Relaxed structures: Pm-3m YB6(110) on P6422 TaSi2(10-10)

4 cells of YB6(110) on 3 of TaSi2(10-10), with [001] along [1-21-3]; the film is strained by +1.0% and −1.8% in the plane and +0.0% along its normal. The learned potential PET-MAD placed the film on the substrate, for up to three pairs of terminations. DFT then relaxed up to 6 Å on each side of the interface, with the rest of the substrate held and the rest of the film rigid, and the same atoms of each slab alone.

The interface (96 B, 54 Si, 27 Ta and 16 Y atoms), relaxed in r2SCAN+rVV10:
193
Lattice="4.7672 6.5525 0 -9.5344 6.5525 0 0 0 35.84" pbc="T T F"
Si -3.395 2.404 6.624
Si 1.372 2.404 6.624
Si -6.132 6.343 6.628
Si -1.365 6.343 6.628
Si 3.402 6.343 6.628
Si -3.395 8.957 6.624
Si -4.768 4.369 7.051
Si -0.001 4.369 7.051
Si -4.768 10.921 7.051
Ta -1.13 2.18 7.782
Ta -8.403 6.559 7.778
Ta -3.635 6.559 7.778
Ta 1.132 6.559 7.778
Ta -5.897 8.733 7.782
Ta -1.13 8.733 7.782
Si -2.383 4.37 8.403
Si 2.384 4.37 8.403
Si -2.383 10.922 8.403
Si 1.273 2.169 9.208
Si -6.037 6.571 9.209
Si -1.269 6.571 9.209
Si 3.498 6.571 9.209
Si -3.494 8.721 9.208
Si 1.273 8.721 9.208
Ta -4.77 4.369 9.827
Ta -0.003 4.369 9.827
Ta -4.77 10.921 9.827
Si -1.238 2.205 10.483
Si -8.296 6.534 10.48
Si -3.529 6.534 10.48
Si 1.238 6.534 10.48
Si -6.005 8.757 10.483
Si -1.238 8.757 10.483
Si -2.385 4.369 11.097
Si 2.382 4.369 11.097
Si -2.385 10.922 11.097
Ta 1.192 2.184 11.861
Ta -5.959 6.553 11.861
Ta -1.192 6.553 11.861
Ta 3.575 6.553 11.861
Ta -3.575 8.737 11.861
Ta 1.192 8.737 11.861
Si -4.771 4.371 12.624
Si 0.005 4.372 12.611
Si -4.766 10.921 12.626
Si -1.14 2.192 13.277
Si -8.407 6.553 13.307
Si -3.629 6.555 13.275
Si 1.128 6.563 13.287
Si -5.896 8.733 13.302
Si -1.121 8.734 13.29
Ta -2.381 4.375 13.92
Ta 2.387 4.374 13.911
Ta -2.395 10.905 13.959
Si 1.133 2.198 14.564
Si -5.902 6.542 14.567
Si -1.131 6.553 14.597
Si 3.612 6.561 14.578
Si -3.628 8.725 14.617
Si 1.134 8.757 14.622
Si -4.768 4.34 15.234
Si 0.006 4.404 15.229
Si -4.778 10.908 15.244
Ta -1.143 2.229 16
Ta -3.594 6.506 15.994
Ta -8.418 6.577 16.011
Ta 1.2 6.577 15.995
Ta -5.912 8.716 16.029
Ta -1.205 8.753 16.001
Si -2.363 4.389 16.74
Si 2.402 4.331 16.76
Si -2.45 11.007 16.786
Si 1.291 2.223 17.335
Si -6.067 6.501 17.324
Si 3.491 6.55 17.339
Si -1.22 6.659 17.37
Si 1.531 8.639 17.611
Si -3.745 8.302 17.747
Ta -4.802 4.285 17.923
Ta 0.072 4.454 17.928
Ta -4.811 10.836 18.068
B 1.44 6.569 18.447
B -1.394 8.678 18.427
B -1.197 2.582 18.565
B -3.774 6.307 18.599
B -2.651 9.85 18.651
B 2.569 5.316 18.789
B 0.424 2.497 19.136
B -5.414 6.113 19.163
B -1.789 3.812 19.658
B -3.036 5.124 19.693
B 0.749 7.225 19.848
B -0.737 8.064 19.833
B -7.965 8.171 19.949
B -3.689 10.275 19.949
B -6.523 7.021 19.958
B -5.912 11.456 19.986
B -3.28 3.551 20.571
B -1.545 5.279 20.623
B -5.431 9.863 20.572
B -4.206 11.873 20.568
Y -1.147 1.088 20.703
B -0.612 6.609 20.743
B -6.458 8.562 20.726
B 0.605 8.726 20.717
B -7.998 6.648 20.76
Y -3.817 7.606 20.811
Y -6.064 4.327 20.943
Y 1.193 4.318 20.971
B -1.776 3.817 21.504
B -3.07 4.966 21.521
B 0.75 7.194 21.601
B -0.756 8.13 21.595
B -4.082 10.412 21.586
B -5.52 11.316 21.61
B -6.565 7.103 21.719
B -7.879 8.127 21.715
B -0.831 3.185 22.747
B 0.65 2.231 22.797
B 3.064 5.437 22.799
B -4.045 5.519 22.762
B -5.533 6.465 22.799
B 1.661 6.514 22.785
B -1.725 8.739 22.786
B -3.143 9.79 22.797
B 0.617 3.722 23.648
B -5.484 4.972 23.644
B -0.754 1.708 23.66
B 1.615 5.004 23.653
Y -8.373 6.038 23.725
Y -1.265 5.969 23.726
B -4.122 6.992 23.673
B 3.068 6.954 23.662
B -3.15 8.283 23.651
B -1.713 10.244 23.664
Y -3.622 2.697 23.763
Y -6.105 9.187 23.755
B 0.659 2.212 24.531
B -0.765 3.207 24.526
B -4.108 5.488 24.531
B 3.043 5.488 24.531
B -5.532 6.483 24.526
B 1.619 6.483 24.526
B -1.724 8.765 24.531
B -3.148 9.759 24.526
B -1.725 3.832 25.671
B -3.158 4.843 25.67
B -6.492 7.109 25.671
B 0.658 7.109 25.671
B -7.925 8.12 25.67
B -0.774 8.12 25.67
B -4.109 10.385 25.671
B -5.541 11.396 25.67
B -3.147 3.34 26.505
B -1.738 5.324 26.51
B -7.915 6.616 26.505
B -0.764 6.616 26.505
B -6.506 8.6 26.51
B 0.645 8.6 26.51
B -5.531 9.892 26.505
B -4.122 11.876 26.51
Y -1.096 1.102 26.598
Y -5.864 4.379 26.598
Y 1.287 4.379 26.598
Y -3.48 7.655 26.598
B -1.715 3.817 27.416
B -3.17 4.849 27.421
B -6.482 7.093 27.416
B 0.668 7.093 27.416
B -7.937 8.126 27.421
B -0.786 8.126 27.421
B -4.099 10.37 27.416
B -5.554 11.402 27.421
B 0.683 2.159 28.674
B -0.805 3.219 28.672
B -4.085 5.436 28.674
B 3.066 5.436 28.674
B -5.573 6.495 28.672
B 1.578 6.495 28.672
B -1.701 8.712 28.674
B -3.189 9.772 28.672
Y -3.641 2.697 28.968
Y -8.408 5.973 28.968
Y -1.258 5.973 28.968
Y -6.025 9.249 28.968
B -0.773 1.646 29.246
B 0.657 3.735 29.235
B -5.54 4.923 29.246
B 1.61 4.923 29.246
B -4.111 7.011 29.235
B 3.04 7.011 29.235
B -3.157 8.199 29.246
B -1.727 10.288 29.235

The strained slab of Pm-3m YB6(110) alone (96 B and 16 Y atoms), relaxed in r2SCAN+rVV10:
112
Lattice="4.7672 6.5525 0 -9.5344 6.5525 0 0 0 24" pbc="T T F"
B 0.53 2.385 6.824
B -0.696 3.22 6.822
B -4.238 5.661 6.824
B 2.913 5.662 6.824
B -5.464 6.495 6.821
B 1.687 6.496 6.822
B -1.854 8.938 6.824
B -3.08 9.772 6.822
B -1.767 3.939 7.741
B -3.17 4.939 7.744
B -6.534 7.215 7.741
B 0.617 7.216 7.741
B -7.937 8.215 7.744
B -0.786 8.215 7.744
B -4.151 10.492 7.741
B -5.553 11.491 7.744
Y -1.275 1.166 8.438
Y -6.043 4.442 8.438
Y 1.108 4.442 8.438
Y -3.66 7.719 8.438
B -3.175 3.446 8.644
B -1.76 5.428 8.646
B -7.942 6.723 8.644
B -0.792 6.723 8.644
B -6.527 8.704 8.646
B 0.624 8.705 8.646
B -5.559 9.999 8.643
B -4.143 11.981 8.646
B -1.759 3.935 9.512
B -3.177 4.936 9.515
B -6.526 7.211 9.512
B 0.625 7.211 9.512
B -7.944 8.212 9.515
B -0.793 8.212 9.515
B -4.142 10.488 9.512
B -5.56 11.489 9.515
B 0.622 2.293 10.673
B -0.799 3.29 10.67
B -4.145 5.569 10.673
B 3.006 5.569 10.673
B -5.566 6.566 10.67
B 1.585 6.566 10.67
B -1.762 8.845 10.673
B -3.182 9.843 10.67
B -0.795 1.798 11.537
Y -3.666 2.776 11.54
B 0.614 3.784 11.546
B -5.562 5.074 11.537
B 1.588 5.074 11.537
Y -8.435 6.052 11.541
Y -1.284 6.052 11.54
B -4.153 7.06 11.546
B 2.998 7.06 11.546
B -3.179 8.35 11.537
Y -6.05 9.328 11.54
B -1.77 10.336 11.546
B 0.618 2.294 12.413
B -0.806 3.288 12.408
B -4.149 5.57 12.413
B 3.001 5.57 12.413
B -5.573 6.565 12.408
B 1.577 6.565 12.408
B -1.766 8.846 12.413
B -3.19 9.841 12.408
B -1.767 3.914 13.553
B -3.199 4.925 13.552
B -6.534 7.19 13.553
B 0.617 7.19 13.553
B -7.966 8.201 13.552
B -0.815 8.201 13.552
B -4.15 10.467 13.553
B -5.582 11.478 13.552
B -3.189 3.422 14.387
B -1.78 5.405 14.392
B -7.956 6.698 14.387
B -0.805 6.698 14.387
B -6.547 8.682 14.392
B 0.604 8.682 14.392
B -5.573 9.974 14.387
B -4.164 11.958 14.392
Y -1.138 1.184 14.48
Y -5.905 4.46 14.48
Y 1.246 4.46 14.48
Y -3.521 7.737 14.48
B -1.757 3.899 15.299
B -3.211 4.931 15.303
B -6.524 7.175 15.299
B 0.627 7.175 15.299
B -7.979 8.207 15.303
B -0.828 8.207 15.303
B -4.14 10.451 15.299
B -5.595 11.484 15.303
B 0.641 2.241 16.556
B -0.847 3.301 16.555
B -4.126 5.518 16.556
B 3.025 5.518 16.556
B -5.614 6.577 16.555
B 1.537 6.577 16.555
B -1.742 8.794 16.556
B -3.23 9.854 16.555
Y -3.683 2.779 16.85
Y -8.45 6.055 16.85
Y -1.299 6.055 16.85
Y -6.066 9.331 16.85
B -0.815 1.728 17.128
B 0.615 3.817 17.117
B -5.582 5.004 17.128
B 1.569 5.004 17.128
B -4.152 7.093 17.117
B 2.999 7.093 17.117
B -3.198 8.281 17.128
B -1.768 10.37 17.117

The interface (96 B, 54 Si, 27 Ta and 16 Y atoms), relaxed in r2SCAN+rVV10:
193
Lattice="4.7672 6.5525 0 -9.5344 6.5525 0 0 0 38.4" pbc="T T F"
Si -3.395 2.404 7.636
Si 1.372 2.404 7.636
Si -6.132 6.343 7.639
Si -1.365 6.343 7.639
Si 3.402 6.343 7.639
Si -3.395 8.957 7.636
Si -4.768 4.369 8.063
Si -0.001 4.369 8.063
Si -4.768 10.921 8.063
Ta -1.13 2.18 8.794
Ta -8.403 6.559 8.79
Ta -3.635 6.559 8.79
Ta 1.132 6.559 8.79
Ta -5.897 8.733 8.794
Ta -1.13 8.733 8.794
Si -2.383 4.37 9.415
Si 2.384 4.37 9.415
Si -2.383 10.922 9.415
Si 1.273 2.169 10.22
Si -6.037 6.571 10.221
Si -1.269 6.571 10.221
Si 3.498 6.571 10.221
Si -3.494 8.721 10.22
Si 1.273 8.721 10.22
Ta -4.77 4.369 10.839
Ta -0.003 4.369 10.839
Ta -4.77 10.921 10.839
Si -1.238 2.205 11.495
Si -8.296 6.534 11.492
Si -3.529 6.534 11.492
Si 1.238 6.534 11.492
Si -6.005 8.757 11.495
Si -1.238 8.757 11.495
Si -2.385 4.369 12.108
Si 2.382 4.369 12.108
Si -2.385 10.922 12.108
Ta 1.192 2.184 12.873
Ta -5.959 6.553 12.873
Ta -1.192 6.553 12.873
Ta 3.575 6.553 12.873
Ta -3.575 8.737 12.873
Ta 1.192 8.737 12.873
Si -4.772 4.37 13.609
Si 0.002 4.361 13.626
Si -4.771 10.926 13.639
Si -1.125 2.17 14.32
Si 1.14 6.549 14.289
Si -8.406 6.561 14.327
Si -3.642 6.558 14.301
Si -5.917 8.731 14.295
Si -1.132 8.738 14.295
Ta -2.384 4.358 14.906
Ta -2.382 10.935 14.93
Ta 2.389 4.369 14.955
Si 1.155 2.177 15.63
Si -1.145 6.545 15.592
Si 3.637 6.54 15.639
Si -5.913 6.553 15.619
Si 1.137 8.733 15.598
Si -3.655 8.77 15.568
Si -0.015 4.333 16.185
Si -4.762 4.392 16.178
Si -4.756 10.944 16.265
Ta 1.169 6.473 16.968
Ta -3.593 6.576 16.985
Ta -6.001 8.764 16.965
Ta -1.206 8.787 16.958
Ta -1.113 2.18 17.086
Ta -8.351 6.552 17.089
Si -2.373 4.404 17.746
Si 2.388 4.377 17.881
Si -2.302 10.958 17.891
Si -3.69 8.893 18.13
Si 1.203 8.604 18.281
Si -5.816 6.537 18.385
Si 3.498 6.522 18.364
Si -1.15 6.671 18.374
Si 1.35 2.338 18.657
Ta -4.571 4.228 18.861
Ta -0.186 4.443 18.864
Ta -4.696 11.012 19.101
B -2.479 4.126 20.105
B -7.237 7.391 20.083
B -3.447 2.775 20.267
B -8.292 6.151 20.274
B -1.21 6.247 20.439
Y -0.878 1.893 20.678
Y -2.862 8.364 20.748
Y 2.012 5.096 20.753
B -0.338 7.55 20.79
B -5.917 9.555 20.822
Y -5.864 5.398 21.036
B -2.712 5.596 21.027
B -7.451 8.931 20.966
B -1.147 4.644 21.066
B -0.208 9.187 21.113
B -5.996 7.948 21.185
B -4.926 12.412 21.158
B 1.17 8.004 21.291
B -5.065 10.756 21.257
B -3.528 11.322 21.279
B 1.158 2.942 22.317
B -0.27 4.052 22.388
B -3.578 6.226 22.375
B 3.619 6.395 22.418
B -5.046 7.321 22.453
B 2.133 7.361 22.478
B -1.11 9.681 22.454
B -2.615 10.622 22.515
Y -3.105 3.571 23.154
B 1.23 4.483 23.234
B -0.242 2.563 23.297
B 2.204 5.804 23.304
Y -7.969 6.879 23.329
B -3.529 7.762 23.27
B -2.547 9.068 23.309
B -1.222 1.285 23.377
B -4.977 5.824 23.391
Y -0.58 6.73 23.389
B -5.968 4.539 23.455
Y -5.423 9.984 23.602
B 1.236 2.998 24.113
B -0.176 4.04 24.159
B -3.512 6.286 24.157
B 3.615 6.294 24.173
B -4.924 7.314 24.212
B 2.165 7.268 24.22
B -1.157 9.549 24.204
B -2.607 10.52 24.245
B -2.579 5.64 25.335
B -7.37 8.916 25.331
B -4.976 12.205 25.349
B -1.142 4.644 25.354
B -5.915 7.917 25.369
B 1.212 7.907 25.372
B -0.204 8.915 25.355
B -3.558 11.174 25.38
B -3.566 2.862 26.227
B -2.592 4.151 26.23
B -8.333 6.138 26.227
B -1.182 6.138 26.227
B -7.36 7.427 26.23
B -0.209 7.427 26.23
B -5.949 9.414 26.227
B -4.976 10.703 26.23
Y -0.661 1.895 26.414
Y -5.428 5.172 26.414
Y 1.723 5.172 26.414
Y -3.044 8.448 26.414
B -1.174 4.651 27.096
B -2.595 5.645 27.096
B -5.941 7.927 27.096
B 1.21 7.927 27.096
B -7.363 8.921 27.096
B -0.212 8.921 27.096
B -3.557 11.203 27.096
B -4.979 12.198 27.096
B 1.209 3.019 28.233
B -0.196 4.015 28.231
B -3.558 6.296 28.233
B 3.593 6.296 28.233
B -4.963 7.291 28.231
B 2.187 7.291 28.231
B -1.174 9.572 28.233
B -2.58 10.567 28.231
B -1.171 1.23 29.101
B -0.2 2.527 29.101
B -5.939 4.507 29.101
B 1.212 4.507 29.101
B -4.967 5.804 29.101
B 2.183 5.804 29.101
B -3.555 7.783 29.101
B -2.584 9.08 29.101
Y -3.084 3.526 29.294
Y -7.851 6.802 29.294
Y -0.7 6.802 29.294
Y -5.468 10.079 29.294
B 1.196 3.027 30.02
B -0.183 4.007 30.015
B -3.571 6.304 30.02
B 3.579 6.304 30.02
B -4.95 7.283 30.015
B 2.201 7.283 30.015
B -1.188 9.58 30.02
B -2.567 10.559 30.015
B -1.274 4.739 30.896
B -2.484 5.568 30.904
B -6.041 8.015 30.896
B 1.11 8.015 30.896
B -7.251 8.844 30.904
B -0.1 8.844 30.904
B -3.657 11.291 30.896
B -4.867 12.12 30.904

The strained slab of Pm-3m YB6(110) alone (96 B and 16 Y atoms), relaxed in r2SCAN+rVV10:
112
Lattice="4.7672 6.5525 0 -9.5344 6.5525 0 0 0 24" pbc="T T F"
B -3.475 2.881 6.864
B -2.539 4.086 6.867
B -8.245 6.165 6.879
B -1.245 6.265 6.879
B -7.318 7.373 6.882
B -0.309 7.468 6.883
B -6.003 9.539 6.877
B -5.073 10.744 6.878
Y -0.774 1.946 7.087
Y 1.77 5.131 7.087
Y -5.573 5.237 7.086
Y -2.998 8.404 7.087
B -1.111 4.686 7.384
B -2.676 5.662 7.383
B 1.212 7.877 7.39
B -5.88 7.966 7.385
B -7.44 8.947 7.385
B -0.225 9.032 7.389
B -3.555 11.156 7.387
B -4.996 12.306 7.388
B 1.217 3.004 8.684
B -0.232 4.081 8.683
B -3.554 6.275 8.681
B 3.631 6.317 8.688
B 2.123 7.317 8.687
B -5 7.356 8.682
B -1.134 9.597 8.686
B -2.647 10.592 8.687
Y -3.115 3.55 9.509
Y -7.902 6.825 9.523
Y -0.668 6.813 9.531
Y -5.423 10.072 9.528
B -1.211 1.271 9.576
B -0.231 2.569 9.575
B -5.983 4.548 9.576
B 1.218 4.514 9.574
B -5.001 5.846 9.575
B 2.201 5.812 9.578
B -3.547 7.787 9.571
B -2.566 9.086 9.576
B 1.199 3.03 10.439
B -0.211 4.058 10.437
B -3.569 6.302 10.437
B 3.599 6.329 10.442
B -4.976 7.333 10.437
B 2.157 7.309 10.44
B -1.168 9.606 10.441
B -2.612 10.583 10.441
B -1.17 4.688 11.59
B -2.604 5.679 11.59
B -5.936 7.964 11.59
B 1.206 7.953 11.591
B -7.371 8.956 11.59
B -0.212 8.967 11.591
B -3.562 11.228 11.591
B -4.98 12.243 11.592
B -3.565 2.901 12.457
B -2.592 4.19 12.461
B -8.332 6.177 12.457
B -1.181 6.177 12.457
B -7.359 7.466 12.461
B -0.208 7.466 12.461
B -5.949 9.454 12.457
B -4.975 10.742 12.461
Y -0.66 1.935 12.644
Y -5.427 5.211 12.644
Y 1.724 5.211 12.644
Y -3.044 8.487 12.644
B -1.173 4.69 13.326
B -2.595 5.684 13.327
B -5.94 7.966 13.326
B 1.211 7.966 13.326
B -7.362 8.961 13.327
B -0.211 8.961 13.327
B -3.557 11.242 13.326
B -4.978 12.237 13.327
B 1.21 3.059 14.463
B -0.195 4.054 14.461
B -3.557 6.335 14.463
B 3.594 6.335 14.463
B -4.963 7.33 14.461
B 2.188 7.33 14.461
B -1.174 9.611 14.463
B -2.579 10.607 14.461
B -1.171 1.27 15.331
B -0.2 2.567 15.332
B -5.938 4.546 15.331
B 1.213 4.546 15.331
B -4.967 5.843 15.332
B 2.184 5.843 15.332
B -3.554 7.822 15.331
B -2.583 9.119 15.332
Y -3.083 3.565 15.524
Y -7.85 6.842 15.524
Y -0.7 6.842 15.524
Y -5.467 10.118 15.524
B -0.182 4.046 16.245
B -4.949 7.322 16.245
B 2.201 7.322 16.245
B -2.566 10.599 16.245
B 1.197 3.067 16.251
B -3.571 6.343 16.251
B 3.58 6.343 16.251
B -1.187 9.619 16.251
B -1.273 4.778 17.127
B -2.483 5.607 17.134
B -6.04 8.055 17.127
B 1.111 8.055 17.127
B -7.25 8.884 17.134
B -0.099 8.884 17.134
B -3.657 11.331 17.127
B -4.867 12.16 17.134

The interface (96 B, 54 Si, 27 Ta and 16 Y atoms), relaxed in r2SCAN+rVV10:
193
Lattice="4.7672 6.5525 0 -9.5344 6.5525 0 0 0 35.84" pbc="T T F"
Ta -2.383 4.369 6.572
Ta 2.384 4.369 6.572
Ta -2.383 10.921 6.572
Si 1.293 2.124 6.884
Si -6.05 6.613 6.881
Si -1.283 6.613 6.881
Si 3.484 6.613 6.881
Si -3.474 8.677 6.884
Si 1.293 8.677 6.884
Si -4.766 4.371 7.524
Si 0.001 4.371 7.524
Si -4.766 10.923 7.524
Ta -1.201 2.202 8.338
Ta -8.334 6.541 8.332
Ta -3.567 6.541 8.332
Ta 1.2 6.541 8.332
Ta -5.968 8.754 8.338
Ta -1.201 8.754 8.338
Si -2.383 4.37 9.16
Si 2.384 4.37 9.16
Si -2.383 10.923 9.16
Si 1.231 2.187 9.707
Si -5.997 6.548 9.702
Si -1.23 6.548 9.702
Si 3.538 6.548 9.702
Si -3.537 8.74 9.707
Si 1.231 8.74 9.707
Ta -4.767 4.366 10.414
Ta 0 4.366 10.414
Ta -4.767 10.918 10.414
Si -1.251 2.18 11.039
Si -8.283 6.556 11.035
Si -3.516 6.556 11.035
Si 1.251 6.556 11.035
Si -6.018 8.733 11.039
Si -1.251 8.733 11.039
Si -2.384 4.368 11.682
Si 2.384 4.368 11.682
Si -2.384 10.921 11.682
Ta 1.192 2.184 12.436
Ta -5.959 6.553 12.436
Ta -1.192 6.553 12.436
Ta 3.575 6.553 12.436
Ta -3.575 8.737 12.436
Ta 1.192 8.737 12.436
Si -4.765 4.368 13.213
Si 0 4.37 13.192
Si -4.768 10.921 13.194
Si -1.148 2.191 13.819
Si -3.623 6.547 13.834
Si -5.916 8.747 13.838
Si -1.143 8.744 13.835
Si 1.146 6.546 13.873
Si -8.391 6.555 13.854
Ta -2.375 4.378 14.514
Ta 2.369 4.36 14.501
Ta -2.377 10.944 14.547
Si 1.091 2.177 15.134
Si -3.654 8.734 15.088
Si -5.878 6.536 15.175
Si -1.099 6.549 15.16
Si 3.641 6.55 15.167
Si 1.121 8.726 15.173
Si -0.003 4.334 15.793
Si -4.765 10.932 15.789
Si -4.685 4.388 15.854
Ta -1.315 2.189 16.524
Ta -1.198 8.778 16.469
Ta -8.327 6.581 16.561
Ta -3.533 6.607 16.555
Ta -6.062 8.742 16.567
Ta 1.176 6.468 16.792
Si 2.585 4.413 17.28
Si -2.275 4.521 17.347
Si -2.404 10.92 17.359
Si -3.724 9.024 17.607
Si 0.881 2.629 17.802
Si 3.704 6.56 17.829
Si -1.299 6.785 17.905
Si 0.907 8.79 17.872
Si -5.554 6.746 18.068
B -2.166 2.997 18.725
B -0.856 1.893 18.813
B 1.167 4.536 18.761
B -0.005 5.663 18.849
B -7.298 5.805 18.797
B -3.782 7.528 18.929
B -5.179 8.597 18.918
B -5.968 4.864 18.987
B -3.438 3.209 19.922
B -0.088 0.962 20.018
B 2.255 4.081 19.997
B -4.9 4.178 20.022
B -1.054 6.325 20.031
B -8.239 6.478 19.976
B -2.587 7.236 20.031
B -5.889 9.564 20.051
Y 1.943 6.908 20.366
Y -0.432 3.681 20.741
B -1.13 7.882 20.828
B -0.131 9.162 20.772
B -5.821 11.139 20.788
B -4.87 12.459 20.79
B -3.484 4.594 20.96
B -2.449 5.832 20.998
B -8.214 7.88 20.98
B -7.28 9.199 20.974
Y -3.017 10.199 20.978
Y -5.458 6.851 21.079
B -3.472 3.017 21.692
B -0.156 0.808 21.754
B -4.883 4.037 21.773
B 2.294 4.182 21.761
B -8.267 6.364 21.767
B -1.039 6.421 21.782
B -2.487 7.376 21.767
B -5.854 9.713 21.798
B -1.108 1.421 22.93
B -2.525 2.406 22.897
B -5.865 4.678 22.926
B 1.314 4.781 22.923
B -7.304 5.695 22.913
B -0.092 5.768 22.935
B -3.478 8 22.915
B -4.903 9.019 22.93
B -1.109 2.936 23.766
B -0.121 4.233 23.757
B -5.875 6.201 23.786
B 1.29 6.22 23.845
B -4.904 7.499 23.778
B 2.256 7.5 23.81
B -3.487 9.483 23.809
B -2.519 10.767 23.801
Y -3.021 5.192 23.871
Y -7.794 8.468 23.893
Y -0.614 8.46 23.888
Y -5.404 11.744 23.895
B -1.101 1.441 24.669
B -2.525 2.436 24.664
B -5.868 4.718 24.669
B 1.282 4.718 24.669
B -7.292 5.712 24.664
B -0.142 5.712 24.664
B -3.485 7.994 24.669
B -4.909 8.988 24.664
B -0.151 0.796 25.808
B -3.486 3.061 25.809
B -4.918 4.073 25.808
B 2.233 4.073 25.808
B -8.253 6.338 25.809
B -1.102 6.338 25.809
B -2.534 7.349 25.808
B -5.869 9.614 25.809
B -3.499 4.553 26.648
B -2.524 5.845 26.643
B -8.266 7.829 26.648
B -1.115 7.829 26.648
B -7.292 9.121 26.643
B -0.141 9.121 26.643
B -5.883 11.105 26.648
B -4.908 12.398 26.643
Y -0.473 3.608 26.736
Y -5.24 6.884 26.736
Y 1.91 6.884 26.736
Y -2.857 10.16 26.736
B -0.163 0.802 27.559
B -3.476 3.046 27.554
B -4.93 4.079 27.559
B 2.22 4.079 27.559
B -8.243 6.322 27.554
B -1.092 6.322 27.554
B -2.547 7.355 27.559
B -5.859 9.599 27.554
B -1.078 1.389 28.812
B -2.566 2.448 28.81
B -5.845 4.665 28.812
B 1.306 4.665 28.812
B -7.333 5.725 28.81
B -0.182 5.725 28.81
B -3.461 7.941 28.812
B -4.949 9.001 28.81
Y -3.018 5.202 29.105
Y -7.785 8.478 29.105
Y -0.634 8.478 29.105
Y -5.402 11.755 29.105
B -1.104 2.964 29.373
B -0.15 4.152 29.384
B -5.871 6.241 29.373
B 1.28 6.241 29.373
B -4.917 7.428 29.384
B 2.233 7.428 29.384
B -3.487 9.517 29.373
B -2.534 10.704 29.384
